Relaxed point defects in Sc3Pt7Si4 (C2/m)

Each is one defect in a periodic cell, named by the atoms that it adds and removes. Nearby atoms may have rearranged, and its site needn't be the most stable one. Unless it was free, the lattice is the bulk crystal's, which may come from another functional.

One interstitial He atom (HePt14Sc6Si8), relaxed in r2SCAN with the lattice free:
29
Lattice="-7.5245 1.9492 -0.0113 -7.5262 -5.854 -0.0079 -5.0919 -0.0044 7.6776" pbc="T T T"
Sc -14.544 -3.928 0.301
Pt -12.414 -1.944 0.317
Pt -4.786 -0.004 0.293
Si -10.135 -1.948 1.305
Si -2.588 -0.011 1.309
Pt -8.785 -3.921 1.944
Pt -8.743 0.004 1.924
Si -13.89 -1.92 2.098
Si -6.324 -0.05 2.079
Sc -11.805 -3.904 2.54
Sc -4.266 -1.961 2.525
Pt -14.688 -3.909 3.222
Pt -7.196 -1.956 3.231
Pt -10.106 -1.95 3.779
Pt -2.575 -0.013 3.771
Pt -12.983 -1.952 4.375
Pt -5.482 -0.008 4.364
Sc -8.394 -3.894 5.032
Sc -8.389 -0.019 5.044
Si -13.854 -3.875 5.535
Pt -11.444 -3.926 5.644
Si -6.328 -1.983 5.557
Pt -11.447 0.014 5.662
Si -17.559 -3.908 6.193
Si -10.096 -1.957 6.276
He -6.151 0.014 7.036
Pt -15.421 -3.794 7.273
Pt -7.907 -2.054 7.3
Sc -12.688 -1.963 7.622

One interstitial H atom (HPt35Sc15Si20), relaxed in r2SCAN with the lattice free:
71
Lattice="-5.117 0 7.5882 -7.5264 -9.7802 0.0132 15.0527 0 -0.0264" pbc="T T T"
Sc 7.537 -5.865 -0.008
Sc 0.011 -3.921 0.005
Pt -4.784 -7.837 0.322
Pt 2.725 -5.852 0.314
Pt 10.251 -3.933 0.301
Pt 2.743 -1.948 0.309
Pt 10.255 -0.003 0.299
Si 12.507 -0.003 1.232
Si -2.575 -7.827 1.326
Si 4.955 -5.864 1.306
Si -2.571 -3.922 1.319
Si 4.952 -1.958 1.312
Si -6.346 -7.83 2.042
Pt 6.299 -7.821 1.983
Pt -1.24 -5.873 2.015
Si 1.165 -5.869 2.03
Pt 6.286 -3.912 2.002
Si 8.691 -3.916 2.017
Pt -1.227 -1.964 1.996
Si 1.18 -1.956 2.029
Pt 6.275 -0.003 2.012
Si 8.669 -0.003 1.991
Sc 3.246 -7.806 2.491
Sc -4.278 -5.875 2.526
Sc 3.248 -3.91 2.513
Sc 10.773 -1.98 2.478
Sc 3.244 -0.003 2.517
Pt 0.39 -7.827 3.179
Pt 7.921 -5.872 3.173
Pt 0.394 -3.914 3.186
Pt 7.916 -1.959 3.166
Pt 0.39 -0.003 3.191
H 10.913 -0.003 3.365
Pt -2.557 -7.822 3.789
Pt 4.962 -5.88 3.768
Pt -2.564 -3.906 3.782
Pt 4.97 -1.963 3.776
Pt -2.45 -0.003 3.78
Pt -5.498 -7.827 4.384
Pt 2.031 -5.875 4.365
Pt -5.496 -3.911 4.379
Pt 2.028 -1.958 4.371
Pt 9.462 -0.003 4.42
Sc -0.841 -5.863 5.036
Sc 6.685 -3.922 5.023
Sc -0.823 -1.968 5.045
Sc 6.682 -0.003 5.049
Sc -8.349 -7.817 5.058
Si 1.223 -7.807 5.544
Si -6.282 -5.866 5.539
Si 1.245 -3.919 5.525
Pt 3.65 -3.915 5.545
Si 8.749 -1.978 5.53
Si 1.247 -0.003 5.527
Pt 3.633 -7.814 5.573
Pt -3.877 -5.87 5.558
Pt -3.893 -1.971 5.587
Pt 3.651 -0.003 5.553
Si 4.99 -5.874 6.236
Si -2.536 -3.911 6.249
Si 4.978 -1.964 6.239
Si -2.508 -0.003 6.243
Si -2.549 -7.821 6.252
Pt -0.314 -3.911 7.245
Pt 7.184 -1.985 7.239
Pt -0.343 -7.801 7.252
Pt -7.841 -5.874 7.258
Pt -0.297 -0.003 7.254
Sc -5.134 -7.825 7.567
Sc 2.392 -1.961 7.554
Sc -5.069 -0.003 7.578

One interstitial F atom (FPt35Sc15Si20), relaxed in r2SCAN with the lattice free:
71
Lattice="-5.161 0 7.6131 -7.5422 -9.792 0.0459 15.0843 0 -0.0918" pbc="T T T"
Sc 15.058 -0.009 -0.088
Sc 0.069 -7.7 0.043
Sc 7.531 -5.906 -0.045
Sc -0.011 -3.903 0.001
Sc 7.611 -2.109 -0.003
Pt 10.29 -0.009 0.229
Pt 2.713 -5.877 0.32
Pt 10.255 -3.932 0.274
Pt 2.687 -2.03 0.315
Pt -4.855 -7.779 0.361
Si 4.968 -1.966 1.235
Si 12.491 -0.009 1.226
Si -2.574 -7.843 1.281
Si 4.947 -5.883 1.292
Si -2.595 -3.926 1.337
Pt 6.275 -7.845 1.966
Pt -1.256 -5.871 2.029
Si 1.152 -5.855 2.042
Si 8.694 -3.955 1.996
Pt 6.286 -3.938 1.983
Pt -1.267 -1.965 2.012
Si 1.152 -1.963 2.049
Si 8.719 -0.009 1.991
Si -6.39 -7.846 2.095
Pt 6.19 -0.009 2.133
Sc 10.779 -1.978 2.441
Sc 3.237 -7.832 2.487
Sc -4.313 -5.901 2.544
Sc 3.229 -3.909 2.498
Sc 3.239 -0.009 2.472
Pt 7.934 -1.965 3.118
Pt 0.392 -7.845 3.164
Pt 7.906 -5.906 3.158
Pt 0.364 -3.903 3.204
Pt 0.348 -0.009 3.158
Pt 4.986 -2.075 3.708
Pt 12.488 -0.009 3.691
Pt -2.556 -7.734 3.754
Pt 4.953 -5.888 3.754
Pt -2.589 -3.921 3.8
Pt 9.545 -0.009 4.324
Pt 1.999 -5.868 4.368
Pt -5.543 -3.942 4.414
Pt -5.603 -7.898 4.502
Pt 1.939 -1.911 4.456
Sc 6.683 -3.931 5.011
Sc 6.686 -0.009 4.981
Sc -8.432 -7.845 5.121
Sc -0.859 -5.878 5.057
Sc -0.889 -1.964 5.076
Pt 3.896 -0.009 5.15
Si 1.21 -7.836 5.516
Pt 3.618 -7.83 5.515
Si 1.219 -3.911 5.539
Pt 3.633 -3.914 5.525
Si 8.752 -1.974 5.47
Si -6.324 -5.898 5.585
Pt -3.909 -5.895 5.571
Pt -3.924 -1.98 5.561
Si 1.153 -0.009 5.61
Si 4.952 -5.87 6.218
Si 4.959 -1.958 6.21
Si -2.675 -0.009 6.234
Si -2.584 -7.852 6.256
Si -2.59 -3.94 6.264
Pt -0.358 -7.834 7.231
Pt -0.362 -3.961 7.243
Pt 7.184 -1.976 7.185
F 2.211 -0.009 7.186
Pt -7.904 -5.849 7.289
Pt -0.572 -0.009 7.273

One interstitial N atom (NPt35Sc15Si20), relaxed in r2SCAN with the lattice free:
71
Lattice="-5.1425 0 7.5898 -7.5497 -9.7857 0.0227 15.0994 0 -0.0455" pbc="T T T"
Pt -4.724 -7.824 0.343
Pt 2.712 -5.807 0.305
Pt 10.289 -3.905 0.297
Pt 2.739 -1.957 0.32
Pt 10.262 -0.055 0.282
Si 4.97 -9.778 1.28
Si -2.544 -7.824 1.319
Si 4.97 -5.869 1.28
Si -2.578 -3.896 1.321
Si 4.971 -1.965 1.299
Pt -1.246 -5.858 2.011
Si 1.168 -5.86 2.025
Pt 6.288 -3.924 2.015
Si 8.708 -3.899 1.999
Si 1.159 -1.963 2.021
Pt -1.262 -1.938 2.038
Pt 6.303 -0.004 1.989
Si 8.718 -0.001 2.003
Si -6.354 -7.824 2.057
Pt 6.255 -7.824 2.081
Sc 3.25 -7.824 2.502
Sc -4.289 -5.857 2.514
Sc 3.252 -3.923 2.51
Sc 10.802 -1.939 2.487
Sc 3.261 -0.005 2.491
Pt 0.374 -7.824 3.134
Pt 7.964 -5.867 3.141
Pt -7.135 -9.78 3.186
Pt 0.379 -3.909 3.175
Pt 7.928 -1.952 3.152
Pt -2.571 -7.824 3.775
Pt 4.985 -5.838 3.754
Pt -2.568 -3.911 3.783
Pt 4.982 -1.951 3.76
Pt -2.564 -0.024 3.777
Pt 1.983 -9.742 4.382
Pt -5.515 -7.824 4.384
Pt 1.983 -5.905 4.382
Pt -5.528 -3.89 4.387
Pt 2.022 -1.971 4.364
Sc -0.865 -9.783 5.043
Sc -8.374 -7.824 5.045
Sc -0.865 -5.864 5.043
Sc 6.727 -3.891 5.01
Sc -0.823 -1.97 5.033
Pt 3.832 -7.824 5.415
Si -6.299 -5.861 5.532
Pt -3.893 -5.855 5.533
Si 1.251 -3.942 5.524
Pt 3.662 -3.917 5.526
Pt -3.887 -1.944 5.548
Si 8.801 -1.92 5.502
Si 1.25 -0.001 5.509
Pt 3.657 -0.007 5.511
Si 1.161 -7.824 5.602
Si -2.63 -7.824 6.228
Si 5.044 -5.832 6.221
Si -2.56 -3.894 6.245
Si 4.989 -1.968 6.222
Si -2.506 -0.029 6.244
N 2.323 -7.824 6.917
Pt -0.33 -3.889 7.231
Pt 7.22 -1.973 7.208
Pt -0.304 -0.017 7.23
Pt -0.524 -7.824 7.282
Pt -7.853 -5.845 7.253
Sc 2.458 -5.899 7.549
Sc -12.641 -9.749 7.594
Sc -5.154 -7.824 7.579
Sc -5.142 -3.892 7.577
Sc 2.408 -1.97 7.555

One interstitial C atom (CPt35Sc15Si20), relaxed in r2SCAN with the lattice free:
71
Lattice="-5.179 0 7.596 -7.5679 -9.7797 0.0462 15.1359 0 -0.0924" pbc="T T T"
Sc 0.03 -0.002 0.001
Pt 10.584 -0.002 0.238
Pt 2.742 -5.847 0.324
Pt 10.31 -3.936 0.278
Pt 2.706 -2.014 0.335
Pt -4.862 -7.77 0.382
Si 4.971 -5.856 1.297
Si -2.597 -3.928 1.343
Si 4.939 -1.973 1.31
Si 12.663 -0.002 1.285
Si -2.628 -7.811 1.356
Si 8.518 -0.002 1.457
Pt 6.303 -7.803 2.004
Si 1.143 -5.878 2.021
Pt 6.281 -3.904 2.031
Si 8.711 -3.906 1.974
Pt -1.265 -1.981 2.05
Si -6.408 -7.813 2.105
Pt -1.287 -5.88 2.077
Si 1.16 -1.971 2.059
Pt 6.117 -0.002 2.233
Sc 3.237 -7.891 2.447
Sc 10.805 -1.893 2.4
Sc 3.232 -3.899 2.531
Sc -4.336 -5.884 2.577
Sc 3.233 -0.002 2.552
Pt 0.502 -7.932 3.038
Pt 8.07 -1.852 2.992
Pt 7.938 -5.859 3.146
Pt 0.377 -0.002 3.116
Pt 0.37 -3.925 3.192
Pt -2.622 -7.77 3.83
Pt 4.985 -5.891 3.752
Pt -2.583 -3.893 3.798
Pt 4.946 -2.014 3.783
Pt -2.577 -0.002 3.814
Pt 2.03 -5.887 4.326
Pt -5.538 -3.897 4.372
Pt 9.607 -0.002 4.396
Pt -5.654 -7.901 4.515
Pt 1.914 -1.883 4.469
Sc -0.833 -5.882 5.004
Sc 6.735 -3.901 4.958
Sc 6.736 -0.002 4.975
Sc -8.41 -7.868 5.136
Sc -0.842 -1.916 5.09
Si 8.821 -1.963 5.43
Si 1.253 -7.82 5.476
Pt 3.678 -7.811 5.503
Si -6.328 -5.851 5.545
Pt -3.908 -5.856 5.542
Si 1.24 -3.933 5.499
Pt 3.659 -3.928 5.496
Pt -3.89 -1.973 5.55
Pt 3.849 -0.002 5.506
Si 1.339 -0.002 5.887
Si 5 -5.859 6.211
Si 5.053 -2.012 6.228
Si -2.515 -7.772 6.275
Si -2.568 -3.925 6.257
Si -2.636 -0.002 6.267
Pt -0.274 -7.751 7.203
Pt -0.335 -3.947 7.223
Pt 7.294 -2.033 7.157
Pt -7.903 -5.837 7.269
Pt -0.523 -0.002 7.336
C 2.573 -0.002 7.323
Sc 2.399 -5.888 7.545
Sc 2.323 -2.166 7.511
Sc -5.245 -7.617 7.557
Sc -5.169 -3.896 7.591

One interstitial Al atom (AlPt35Sc15Si20), relaxed in r2SCAN with the lattice free:
71
Lattice="-5.1038 0 7.6349 -7.5043 -9.8552 0.0152 15.0086 0 -0.0303" pbc="T T T"
Sc 0.008 -7.9 0.05
Sc 0.031 -4.049 0.066
Sc 7.535 -1.897 0.051
Pt 2.642 -5.903 0.341
Pt 10.159 -3.968 0.325
Pt 2.655 -1.977 0.34
Pt 10.147 -0.042 0.325
Pt -4.724 -7.9 0.394
Pt 7.425 -7.9 0.361
Si 4.809 -5.846 1.31
Si 12.314 -0.1 1.295
Si -2.561 -7.9 1.407
Si -2.597 -3.953 1.37
Si 4.907 -1.992 1.355
Pt 6.239 -3.958 2.036
Pt 6.241 -0.007 2.048
Pt -1.263 -5.939 2.063
Si 1.144 -5.928 2.117
Si 8.655 -3.991 2.111
Pt -1.266 -1.988 2.051
Si 1.151 -1.955 2.127
Si 8.649 -0.017 2.102
Si -6.183 -7.9 2.248
Sc 3.153 -7.9 2.543
Al 6.137 -7.9 2.488
Sc -4.249 -5.906 2.608
Sc 3.197 -3.934 2.587
Sc 10.701 -2.011 2.572
Sc 3.255 -0.039 2.593
Pt 0.341 -3.948 3.239
Pt 7.845 -1.997 3.224
Pt -7.167 -9.81 3.3
Pt 0.365 -7.9 3.266
Pt 7.842 -5.991 3.269
Pt 4.972 -9.777 3.77
Pt 4.972 -6.024 3.77
Pt -2.553 -3.967 3.829
Pt 4.951 -1.979 3.814
Pt -2.525 -7.9 3.889
Pt -5.464 -3.97 4.426
Pt 2.04 -1.975 4.41
Pt -5.485 -7.9 4.537
Pt 1.975 -5.931 4.466
Pt 9.48 -0.014 4.451
Sc -0.828 -5.933 5.138
Sc 6.643 -3.972 5.053
Sc -0.862 -1.974 5.068
Sc 6.676 -0.012 5.123
Sc -8.244 -7.9 5.386
Pt 3.739 -7.9 5.524
Si 1.19 -3.905 5.525
Pt 3.665 -3.937 5.532
Pt -3.84 -2.009 5.547
Si 8.694 -2.041 5.51
Si -6.265 -5.895 5.62
Pt -3.864 -5.927 5.627
Si 1.239 -0.05 5.605
Pt 3.641 -0.019 5.611
Si 1.245 -7.9 5.675
Si -2.529 -7.9 6.348
Si 4.962 -5.907 6.272
Si -2.535 -3.945 6.301
Si 4.969 -2.001 6.286
Si -2.542 -0.039 6.287
Pt -7.838 -5.883 7.337
Pt -0.328 -3.88 7.311
Pt 7.177 -2.066 7.296
Pt -0.334 -0.063 7.322
Pt -0.35 -7.9 7.529
Sc 2.355 -5.383 7.531
Sc -5.15 -0.562 7.546
